Relaxed crystal structures

Sr2NiO2Cl2 (I4/mmm), relaxed in r2SCAN:
{"group": "I4/mmm", "cell": {"a": 4.051, "c": 15.047}, "sites": [["Sr", "4e", 0, 0, 0.3939], ["Ni", "2a", 0, 0, 0], ["O", "4c", 0, 0.5, 0], ["Cl", "4e", 0, 0, 0.1773]]}

NaSr2Ni2N3 (I4/mmm), relaxed in r2SCAN:
{"group": "I4/mmm", "cell": {"a": 3.801, "c": 19.004}, "sites": [["Sr", "4e", 0, 0, 0.3176], ["Na", "2b", 0, 0, 0.5], ["Ni", "4e", 0, 0, 0.0882], ["N", "2a", 0, 0, 0], ["N", "4e", 0, 0, 0.1788]]}

Sr2NiO3 (Cmcm), relaxed in r2SCAN:
{"group": "Cmcm", "cell": {"a": 5.556, "b": 12.797, "c": 5.608}, "sites": [["Sr", "4c", 0, 0.6142, 0.25], ["Sr", "4c", 0, 0.8632, 0.25], ["Ni", "4c", 0, 0.2734, 0.25], ["O", "8d", 0.25, 0.25, 0], ["O", "4c", 0, 0.4267, 0.25]]}

Sr2Ni2O3F2 (Fmmm), relaxed in r2SCAN:
{"group": "Fmmm", "cell": {"a": 7.766, "b": 7.985, "c": 7.69}, "sites": [["Sr", "8e", 0.25, 0.25, 0], ["Ni", "8i", 0, 0, 0.2395], ["O", "4a", 0, 0, 0], ["O", "8d", 0.25, 0, 0.25], ["F", "8c", 0, 0.25, 0.25]]}

Sr3Ni2O5Cl2 (I4/mmm), relaxed in r2SCAN:
{"group": "I4/mmm", "cell": {"a": 3.811, "c": 24.778}, "sites": [["Sr", "2b", 0, 0, 0.5], ["Sr", "4e", 0, 0, 0.3472], ["Ni", "4e", 0, 0, 0.0756], ["O", "2a", 0, 0, 0], ["O", "8g", 0, 0.5, 0.0867], ["Cl", "4e", 0, 0, 0.2024]]}

Sr3Ni2O5F2 (I4/mmm), relaxed in r2SCAN:
{"group": "I4/mmm", "cell": {"a": 3.719, "c": 22.01}, "sites": [["Sr", "2b", 0, 0, 0.5], ["Sr", "4e", 0, 0, 0.3247], ["Ni", "4e", 0, 0, 0.0861], ["O", "2a", 0, 0, 0], ["O", "8g", 0, 0.5, 0.1], ["F", "4e", 0, 0, 0.2098]]}

Sr3Ni2O5F2 (I4/mmm), relaxed in r2SCAN:
{"group": "I4/mmm", "cell": {"a": 3.816, "c": 21.518}, "sites": [["Sr", "2b", 0, 0, 0.5], ["Sr", "4e", 0, 0, 0.3212], ["Ni", "4e", 0, 0, 0.0864], ["O", "2a", 0, 0, 0], ["O", "8g", 0, 0.5, 0.1002], ["F", "4d", 0, 0.5, 0.25]]}

SrNiMnN2 (Pmmn), relaxed in r2SCAN:
{"group": "Pmmn", "origin": 2, "cell": {"a": 3.842, "b": 3.923, "c": 10.336}, "sites": [["Sr", "2a", 0.25, 0.25, 0.1288], ["Ni", "2a", 0.25, 0.25, 0.7121], ["Mn", "2b", 0.25, 0.75, 0.5127], ["N", "2a", 0.25, 0.25, 0.5356], ["N", "2a", 0.25, 0.25, 0.8776]]}
